Relaxed structures from a DFT study of P on N's site at the threading edge (a-type) dislocation in GaN (P63mc)

They can include metastable forms and reference structures, such as a clean host or a free molecule. Learned potentials proposed many of the starting structures, and made any amorphous part.

The defect in the dipole's cell (Ga340N339P), relaxed in r2SCAN:
680
Lattice="27.1054 0 -0.0001 1.511 27.6512 -0.0001 0 0 10.3674" pbc="T T T"
Ga 16.185 1.614 -0.001
Ga 19.519 1.554 -0.001
Ga 22.862 1.602 -0.001
Ga 12.814 1.771 0
Ga 26.252 1.754 0
Ga 2.559 1.935 0
Ga 9.424 1.948 0
Ga 4.124 4.736 0.001
Ga 7.865 4.755 0.001
Ga 19.52 6.997 -0.001
Ga 21.074 9.739 0.003
Ga 17.96 9.774 0.003
Ga 24.179 9.817 0.003
Ga 14.908 9.944 0
Ga 27.197 10.044 0
Ga 11.894 10.133 0.001
Ga 19.49 12.459 0.001
Ga 22.61 12.48 0.001
Ga 13.499 12.899 0.001
Ga 1.446 13.059 -0.001
Ga 10.526 13.126 0.001
Ga 4.452 13.267 0
Ga 7.514 13.288 0
Ga 15.079 15.667 0.001
Ga 26.979 15.77 0
Ga 12.079 15.866 0.002
Ga 2.896 15.975 0.002
Ga 9.046 16.017 0.003
Ga 5.969 16.057 0.002
Ga 16.675 18.434 0.002
Ga 25.385 18.497 0.001
Ga 13.678 18.612 0.006
Ga 1.293 18.691 0.006
Ga 4.385 18.799 0.004
Ga 7.507 18.818 0.004
Ga 10.615 18.751 0.005
Ga 18.837 21.163 -0.001
Ga 15.569 21.299 0
Ga 26.506 21.346 0
Ga 2.658 21.494 0
Ga 9.117 21.545 0.001
Ga 12.336 21.453 0.001
Ga 5.893 21.56 0.001
Ga 21.031 23.719 0.006
Ga 17.517 23.917 0.005
Ga 24.554 23.936 0.005
Ga 14.139 24.083 0.001
Ga 27.952 24.107 0.001
Ga 4.199 24.246 0
Ga 10.806 24.23 0
Ga 7.506 24.286 0
Ga 19.342 26.5 -0.001
Ga 22.721 26.502 -0.001
Ga 15.934 26.67 0.002
Ga 26.145 26.673 0.002
Ga 2.446 26.844 0.001
Ga 12.55 26.841 0.001
Ga 5.836 26.994 0
Ga 9.175 26.994 0
Ga 21.039 14.958 0.111
Ga 19.53 18.235 0.064
Ga 22.533 18.255 0.065
N 17.972 9.798 1.948
N 21.077 9.76 1.947
N 24.175 9.841 1.946
N 14.905 9.955 1.948
N 11.877 10.148 1.946
N 27.211 10.053 1.943
N 3.035 10.378 1.925
N 8.942 10.421 1.925
N 5.988 10.652 1.902
N 19.52 12.529 1.935
N 22.579 12.55 1.934
N 16.505 12.704 1.942
N 25.579 12.774 1.939
N 13.508 12.918 1.946
N 1.436 13.069 1.938
N 10.532 13.139 1.94
N 4.438 13.296 1.931
N 7.526 13.317 1.931
N 18.052 15.429 1.917
N 24.017 15.472 1.916
N 15.083 15.689 1.946
N 26.974 15.787 1.942
N 12.087 15.883 1.945
N 2.886 15.993 1.941
N 9.057 16.034 1.942
N 5.97 16.071 1.942
N 16.675 18.45 1.938
N 25.383 18.507 1.936
N 13.675 18.627 1.948
N 1.295 18.701 1.946
N 4.387 18.805 1.947
N 7.51 18.824 1.948
N 10.618 18.761 1.948
N 18.576 21.178 1.928
N 23.477 21.199 1.926
N 19.52 1.531 1.964
N 16.189 1.588 1.965
N 22.859 1.573 1.965
N 12.813 1.748 1.965
N 26.255 1.726 1.964
N 2.563 1.91 1.967
N 9.42 1.927 1.968
N 5.995 2.089 1.974
N 17.879 4.273 1.96
N 21.165 4.258 1.96
N 24.475 4.329 1.961
N 14.582 4.369 1.962
N 0.735 4.492 1.964
N 11.239 4.537 1.964
N 4.17 4.708 1.972
N 7.817 4.728 1.973
N 19.522 6.997 1.954
N 22.735 7.019 1.954
N 16.318 7.066 1.955
N 25.959 7.136 1.955
N 13.118 7.214 1.956
N 2.095 7.361 1.953
N 9.891 7.416 1.954
N 5.212 7.798 1.952
N 6.78 7.809 1.953
N 21.037 15.229 1.993
N 19.548 18.149 1.966
N 22.512 18.167 1.966
N 15.487 21.307 1.951
N 26.584 21.349 1.95
N 2.681 21.488 1.953
N 9.113 21.54 1.954
N 12.312 21.452 1.953
N 5.9 21.554 1.954
N 21.03 23.651 1.982
N 17.505 23.899 1.969
N 24.564 23.913 1.969
N 14.133 24.067 1.962
N 27.959 24.086 1.961
N 4.2 24.226 1.961
N 10.806 24.214 1.961
N 7.507 24.271 1.961
N 19.347 26.466 1.97
N 22.716 26.466 1.97
N 15.934 26.643 1.966
N 26.146 26.641 1.966
N 2.446 26.816 1.964
N 12.551 26.817 1.965
N 5.833 26.969 1.967
N 9.179 26.97 1.967
Ga 21.036 17.083 2.518
Ga 19.915 19.979 2.502
Ga 22.141 19.996 2.501
Ga 17.848 0.677 2.592
Ga 21.193 0.675 2.592
Ga 14.467 0.831 2.593
Ga 24.589 0.827 2.593
Ga 0.892 1.001 2.594
Ga 11.081 1.006 2.594
Ga 4.31 1.171 2.592
Ga 7.679 1.174 2.591
Ga 16.213 3.437 2.592
Ga 19.519 3.378 2.592
Ga 22.832 3.42 2.592
Ga 12.876 3.589 2.593
Ga 26.19 3.564 2.593
Ga 2.487 3.75 2.597
Ga 9.496 3.771 2.597
Ga 5.996 3.968 2.598
Ga 17.905 6.116 2.593
Ga 21.135 6.099 2.593
Ga 14.68 6.213 2.593
Ga 24.377 6.17 2.593
Ga 0.534 6.329 2.592
Ga 11.446 6.379 2.592
Ga 3.82 6.532 2.593
Ga 8.174 6.555 2.594
Ga 19.517 8.835 2.596
Ga 16.394 8.907 2.597
Ga 22.652 8.855 2.596
Ga 25.764 8.971 2.597
Ga 13.322 9.058 2.596
Ga 1.702 9.187 2.597
Ga 10.29 9.249 2.597
Ga 4.611 9.555 2.591
Ga 7.378 9.572 2.59
Ga 17.969 11.629 2.598
Ga 21.057 11.589 2.596
Ga 24.141 11.671 2.598
Ga 14.944 11.8 2.594
Ga 27.153 11.896 2.592
Ga 11.945 12 2.594
Ga 3.007 12.199 2.593
Ga 8.973 12.243 2.593
Ga 5.988 12.408 2.593
Ga 19.477 14.341 2.603
Ga 22.609 14.363 2.603
Ga 16.499 14.541 2.588
Ga 25.582 14.609 2.586
Ga 13.524 14.767 2.593
Ga 1.438 14.9 2.592
Ga 10.529 14.971 2.594
Ga 4.447 15.1 2.595
Ga 7.507 15.121 2.595
Ga 18.031 17.242 2.581
Ga 24.041 17.284 2.58
Ga 15.118 17.536 2.596
Ga 26.949 17.623 2.596
Ga 12.109 17.72 2.595
Ga 2.867 17.815 2.596
Ga 5.954 17.892 2.595
Ga 9.05 17.857 2.595
Ga 16.979 20.269 2.588
Ga 25.085 20.319 2.587
Ga 1.12 20.523 2.589
Ga 13.855 20.458 2.588
Ga 4.309 20.631 2.591
Ga 10.69 20.591 2.591
Ga 7.504 20.652 2.591
Ga 19.153 22.932 2.595
Ga 22.912 22.95 2.594
Ga 15.759 23.126 2.586
Ga 26.32 23.163 2.587
Ga 2.564 23.315 2.589
Ga 12.431 23.282 2.589
Ga 5.865 23.386 2.59
Ga 9.144 23.374 2.59
Ga 21.031 25.554 2.589
Ga 17.594 25.73 2.593
Ga 24.476 25.741 2.592
Ga 14.202 25.9 2.592
Ga 27.889 25.916 2.592
Ga 4.17 26.064 2.591
Ga 7.506 26.113 2.591
Ga 10.835 26.054 2.591
N 17.909 6.122 4.546
N 21.128 6.108 4.546
N 14.705 6.214 4.545
N 24.352 6.176 4.545
N 0.452 6.32 4.541
N 11.532 6.365 4.542
N 3.563 6.49 4.522
N 8.437 6.512 4.523
N 19.514 8.833 4.539
N 16.397 8.899 4.539
N 22.645 8.853 4.539
N 13.339 9.042 4.538
N 25.747 8.961 4.536
N 1.664 9.167 4.532
N 10.332 9.225 4.534
N 4.54 9.54 4.502
N 7.453 9.557 4.503
N 17.962 11.618 4.535
N 21.057 11.583 4.534
N 24.147 11.66 4.534
N 14.937 11.782 4.536
N 27.159 11.88 4.533
N 11.941 11.979 4.537
N 3.004 12.193 4.524
N 8.979 12.236 4.525
N 5.989 12.372 4.513
N 19.471 14.324 4.518
N 22.618 14.345 4.518
N 16.492 14.526 4.53
N 25.592 14.596 4.529
N 13.515 14.747 4.537
N 1.446 14.889 4.531
N 10.522 14.959 4.535
N 4.454 15.083 4.529
N 7.5 15.104 4.53
N 21.038 17.014 4.454
N 18.058 17.232 4.501
N 24.018 17.275 4.5
N 15.141 17.52 4.541
N 26.929 17.613 4.538
N 12.116 17.709 4.541
N 2.86 17.807 4.538
N 9.048 17.849 4.539
N 5.95 17.886 4.538
N 20.249 19.895 4.53
N 21.811 19.907 4.528
N 17.135 20.253 4.546
N 24.933 20.307 4.544
N 13.904 20.454 4.549
N 28.179 20.524 4.547
N 4.294 20.636 4.546
N 10.702 20.591 4.547
N 7.502 20.656 4.546
N 17.844 0.701 4.559
N 21.196 0.701 4.559
N 14.467 0.854 4.557
N 24.588 0.855 4.556
N 0.89 1.03 4.558
N 11.082 1.029 4.558
N 4.314 1.205 4.562
N 7.675 1.205 4.562
N 19.518 3.395 4.553
N 22.83 3.441 4.553
N 16.214 3.454 4.553
N 12.885 3.603 4.553
N 26.181 3.584 4.553
N 2.473 3.765 4.561
N 9.511 3.781 4.561
N 5.996 4.027 4.574
N 19.204 22.953 4.566
N 22.862 22.972 4.565
N 15.781 23.133 4.557
N 26.299 23.175 4.555
N 2.556 23.333 4.553
N 12.438 23.295 4.554
N 5.863 23.402 4.552
N 9.144 23.387 4.552
N 21.031 25.586 4.566
N 17.6 25.748 4.56
N 24.47 25.764 4.559
N 14.205 25.922 4.557
N 27.885 25.942 4.556
N 4.172 26.092 4.557
N 7.506 26.134 4.556
N 10.832 26.078 4.557
Ga 4.885 7.716 5.086
Ga 7.111 7.732 5.088
Ga 21.038 15.223 5.095
Ga 19.627 18.119 5.085
Ga 22.436 18.137 5.084
Ga 16.185 1.613 5.183
Ga 19.52 1.554 5.183
Ga 22.861 1.603 5.183
Ga 12.816 1.771 5.184
Ga 26.251 1.754 5.184
Ga 2.558 1.935 5.184
Ga 9.425 1.948 5.184
Ga 5.996 2.122 5.181
Ga 17.879 4.289 5.182
Ga 21.162 4.276 5.182
Ga 24.468 4.349 5.181
Ga 14.588 4.384 5.18
Ga 0.714 4.507 5.179
Ga 11.26 4.547 5.178
Ga 4.123 4.736 5.185
Ga 7.866 4.755 5.185
Ga 19.521 7.005 5.183
Ga 22.721 7.027 5.182
Ga 16.33 7.07 5.182
Ga 25.914 7.14 5.18
Ga 13.164 7.211 5.179
Ga 1.948 7.352 5.18
Ga 10.041 7.404 5.18
Ga 17.97 9.795 5.186
Ga 21.074 9.761 5.186
Ga 24.169 9.838 5.186
Ga 14.909 9.944 5.185
Ga 27.196 10.044 5.185
Ga 11.895 10.133 5.185
Ga 3.013 10.377 5.18
Ga 8.968 10.418 5.18
Ga 5.99 10.576 5.168
Ga 19.515 12.524 5.192
Ga 22.584 12.546 5.192
Ga 16.495 12.694 5.184
Ga 25.589 12.765 5.184
Ga 13.501 12.899 5.184
Ga 1.444 13.059 5.183
Ga 10.527 13.126 5.185
Ga 4.452 13.268 5.184
Ga 7.514 13.288 5.184
Ga 18.05 15.422 5.195
Ga 24.022 15.466 5.195
Ga 15.079 15.666 5.184
Ga 26.981 15.769 5.184
Ga 12.08 15.866 5.187
Ga 2.895 15.975 5.187
Ga 9.047 16.017 5.187
Ga 5.969 16.057 5.186
Ga 16.729 18.417 5.194
Ga 25.331 18.479 5.194
Ga 13.697 18.61 5.189
Ga 1.275 18.687 5.189
Ga 10.622 18.75 5.188
Ga 4.379 18.798 5.187
Ga 7.507 18.817 5.187
Ga 18.844 21.127 5.19
Ga 23.215 21.149 5.188
Ga 15.575 21.29 5.183
Ga 26.5 21.336 5.182
Ga 2.655 21.491 5.184
Ga 9.117 21.544 5.185
Ga 12.339 21.45 5.185
Ga 5.892 21.559 5.185
Ga 21.031 23.709 5.19
Ga 17.521 23.906 5.189
Ga 24.549 23.924 5.188
Ga 14.142 24.08 5.184
Ga 27.95 24.103 5.184
Ga 4.198 24.244 5.184
Ga 10.807 24.229 5.184
Ga 7.506 24.286 5.184
Ga 19.343 26.497 5.183
Ga 22.72 26.499 5.183
Ga 15.936 26.666 5.186
Ga 26.143 26.67 5.186
Ga 2.445 26.843 5.185
Ga 12.551 26.84 5.185
Ga 5.836 26.994 5.183
Ga 9.175 26.993 5.183
N 21.037 15.23 6.999
N 19.533 18.146 6.988
N 22.527 18.163 6.986
N 19.52 1.53 7.148
N 16.189 1.588 7.149
N 22.859 1.573 7.149
N 12.813 1.748 7.148
N 26.254 1.726 7.148
N 17.879 4.274 7.143
N 21.165 4.258 7.143
N 24.475 4.33 7.144
N 14.582 4.37 7.145
N 0.734 4.492 7.147
N 11.239 4.537 7.148
N 19.522 6.999 7.137
N 22.735 7.02 7.138
N 16.319 7.067 7.138
N 25.959 7.137 7.138
N 13.118 7.214 7.14
N 2.094 7.361 7.136
N 9.891 7.416 7.138
N 5.212 7.798 7.136
N 6.78 7.809 7.136
N 17.974 9.802 7.129
N 21.077 9.762 7.129
N 24.173 9.844 7.127
N 14.905 9.956 7.132
N 11.877 10.148 7.13
N 27.211 10.054 7.128
N 3.035 10.378 7.108
N 8.942 10.421 7.109
N 5.988 10.653 7.085
N 19.523 12.539 7.123
N 22.576 12.561 7.122
N 16.505 12.708 7.126
N 25.58 12.778 7.124
N 13.509 12.918 7.129
N 1.435 13.069 7.121
N 10.533 13.139 7.123
N 4.438 13.296 7.114
N 7.526 13.317 7.115
N 18.058 15.437 7.131
N 24.01 15.48 7.13
N 15.087 15.687 7.128
N 26.97 15.784 7.125
N 12.089 15.883 7.129
N 2.885 15.992 7.125
N 9.058 16.034 7.126
N 5.969 16.071 7.125
N 16.686 18.447 7.129
N 25.371 18.505 7.127
N 13.679 18.626 7.13
N 1.29 18.7 7.128
N 4.385 18.805 7.13
N 7.51 18.824 7.131
N 10.62 18.761 7.131
N 18.589 21.167 7.118
N 23.465 21.188 7.116
N 15.489 21.306 7.134
N 26.582 21.348 7.132
N 2.68 21.487 7.137
N 9.113 21.54 7.138
N 12.314 21.451 7.137
N 5.899 21.554 7.138
N 14.133 24.067 7.145
N 27.959 24.085 7.145
N 4.2 24.225 7.145
N 10.807 24.213 7.145
N 7.507 24.27 7.145
N 15.935 26.642 7.149
N 26.145 26.64 7.149
N 2.446 26.815 7.148
N 12.551 26.817 7.148
N 2.563 1.91 7.151
N 9.42 1.927 7.151
N 5.995 2.089 7.158
N 4.17 4.708 7.156
N 7.817 4.728 7.157
N 21.03 23.647 7.165
N 17.507 23.894 7.152
N 24.562 23.909 7.151
N 19.348 26.465 7.154
N 22.715 26.464 7.154
N 5.832 26.969 7.15
N 9.179 26.97 7.15
Ga 21.037 17.088 7.439
Ga 19.916 19.936 7.659
Ga 22.14 19.953 7.656
Ga 17.848 0.676 7.775
Ga 21.193 0.675 7.775
Ga 14.467 0.83 7.776
Ga 24.589 0.826 7.777
Ga 0.892 1.001 7.778
Ga 11.081 1.006 7.777
Ga 4.31 1.171 7.775
Ga 7.68 1.174 7.775
Ga 16.213 3.437 7.776
Ga 19.519 3.378 7.776
Ga 22.832 3.42 7.776
Ga 12.876 3.589 7.776
Ga 26.19 3.564 7.776
Ga 2.486 3.751 7.781
Ga 9.497 3.771 7.78
Ga 5.995 3.968 7.781
Ga 17.905 6.117 7.776
Ga 21.135 6.1 7.776
Ga 14.681 6.214 7.776
Ga 24.377 6.17 7.776
Ga 0.533 6.329 7.775
Ga 11.447 6.379 7.775
Ga 3.82 6.533 7.776
Ga 8.174 6.555 7.778
Ga 19.517 8.836 7.778
Ga 16.396 8.908 7.779
Ga 22.653 8.856 7.778
Ga 25.763 8.972 7.779
Ga 13.322 9.059 7.78
Ga 1.702 9.187 7.781
Ga 10.29 9.249 7.781
Ga 4.611 9.555 7.774
Ga 7.378 9.572 7.774
Ga 17.972 11.634 7.775
Ga 21.057 11.589 7.776
Ga 24.139 11.676 7.775
Ga 14.945 11.801 7.779
Ga 27.152 11.898 7.777
Ga 11.946 12 7.777
Ga 3.007 12.199 7.776
Ga 8.973 12.243 7.777
Ga 5.988 12.408 7.776
Ga 19.523 14.364 7.766
Ga 22.563 14.385 7.766
Ga 16.505 14.543 7.78
Ga 25.576 14.611 7.779
Ga 13.527 14.767 7.777
Ga 1.435 14.9 7.776
Ga 10.53 14.971 7.777
Ga 4.446 15.1 7.779
Ga 7.507 15.121 7.779
Ga 18.072 17.268 7.773
Ga 23.999 17.309 7.773
Ga 15.126 17.534 7.775
Ga 26.942 17.621 7.775
Ga 12.112 17.721 7.777
Ga 2.865 17.815 7.778
Ga 5.953 17.892 7.778
Ga 9.051 17.857 7.778
Ga 16.981 20.27 7.771
Ga 25.083 20.321 7.77
Ga 13.857 20.457 7.771
Ga 28.224 20.522 7.771
Ga 4.308 20.631 7.774
Ga 10.691 20.59 7.774
Ga 7.504 20.652 7.775
Ga 19.156 22.927 7.776
Ga 22.908 22.945 7.775
Ga 15.759 23.126 7.769
Ga 26.32 23.163 7.769
Ga 2.564 23.315 7.772
Ga 12.431 23.282 7.772
Ga 5.865 23.386 7.774
Ga 9.144 23.374 7.774
Ga 21.031 25.552 7.773
Ga 17.594 25.727 7.775
Ga 24.476 25.739 7.775
Ga 14.202 25.9 7.775
Ga 27.889 25.915 7.775
Ga 4.17 26.064 7.775
Ga 7.506 26.113 7.774
Ga 10.835 26.054 7.775
P 21.04 16.924 9.612
N 17.843 0.703 9.742
N 21.196 0.703 9.742
N 14.466 0.856 9.74
N 24.589 0.857 9.739
N 0.891 1.031 9.741
N 11.081 1.03 9.742
N 4.315 1.205 9.746
N 7.675 1.205 9.746
N 19.518 3.394 9.736
N 22.831 3.44 9.736
N 16.213 3.453 9.737
N 12.883 3.603 9.737
N 26.182 3.583 9.737
N 2.474 3.764 9.744
N 9.51 3.781 9.745
N 17.907 6.118 9.729
N 21.128 6.104 9.729
N 14.702 6.21 9.728
N 24.354 6.172 9.728
N 0.455 6.317 9.724
N 11.531 6.365 9.726
N 3.564 6.49 9.705
N 8.437 6.512 9.706
N 19.511 8.823 9.723
N 22.649 8.843 9.722
N 16.389 8.887 9.721
N 13.338 9.042 9.722
N 25.756 8.95 9.718
N 1.665 9.167 9.716
N 10.332 9.225 9.718
N 4.54 9.54 9.686
N 7.453 9.557 9.687
N 17.936 11.585 9.712
N 21.057 11.555 9.717
N 24.174 11.627 9.711
N 14.934 11.783 9.72
N 27.162 11.882 9.717
N 11.94 11.979 9.721
N 3.006 12.193 9.707
N 8.978 12.236 9.709
N 5.99 12.372 9.697
N 19.456 14.248 9.703
N 22.632 14.269 9.702
N 16.496 14.531 9.717
N 25.586 14.602 9.715
N 13.515 14.747 9.722
N 1.445 14.889 9.716
N 10.521 14.959 9.718
N 4.454 15.083 9.713
N 7.5 15.104 9.714
N 18.021 17.278 9.705
N 24.053 17.322 9.704
N 15.108 17.518 9.718
N 26.961 17.612 9.716
N 12.104 17.71 9.723
N 2.872 17.807 9.72
N 9.045 17.848 9.722
N 5.953 17.885 9.721
N 20.245 19.939 9.722
N 21.814 19.951 9.72
N 17.127 20.266 9.73
N 24.941 20.321 9.728
N 13.9 20.456 9.732
N 28.182 20.526 9.731
N 4.296 20.637 9.73
N 10.701 20.592 9.731
N 7.502 20.657 9.73
N 19.199 22.979 9.746
N 22.868 22.998 9.745
N 15.778 23.14 9.74
N 26.302 23.182 9.739
N 2.558 23.335 9.736
N 12.436 23.297 9.737
N 5.863 23.402 9.735
N 9.144 23.388 9.736
N 21.031 25.593 9.749
N 17.597 25.756 9.742
N 24.473 25.772 9.742
N 14.203 25.924 9.74
N 27.887 25.945 9.74
N 4.172 26.093 9.74
N 7.506 26.135 9.739
N 10.831 26.079 9.741
N 5.996 4.028 9.757
Ga 4.885 7.716 10.27
Ga 7.111 7.732 10.271
Ga 5.996 2.122 10.364
Ga 17.878 4.287 10.366
Ga 21.162 4.273 10.366
Ga 24.469 4.347 10.364
Ga 14.586 4.382 10.364
Ga 0.716 4.505 10.362
Ga 11.259 4.547 10.361
Ga 22.722 7.019 10.366
Ga 16.326 7.063 10.366
Ga 25.918 7.133 10.364
Ga 13.164 7.211 10.363
Ga 1.948 7.352 10.363
Ga 10.041 7.404 10.364
Ga 3.014 10.377 10.363
Ga 8.968 10.418 10.364
Ga 5.99 10.576 10.352
Ga 16.495 12.695 10.366
Ga 25.589 12.766 10.365
Ga 18.072 15.434 10.351
Ga 23.998 15.478 10.35
Ga 23.222 21.185 10.365
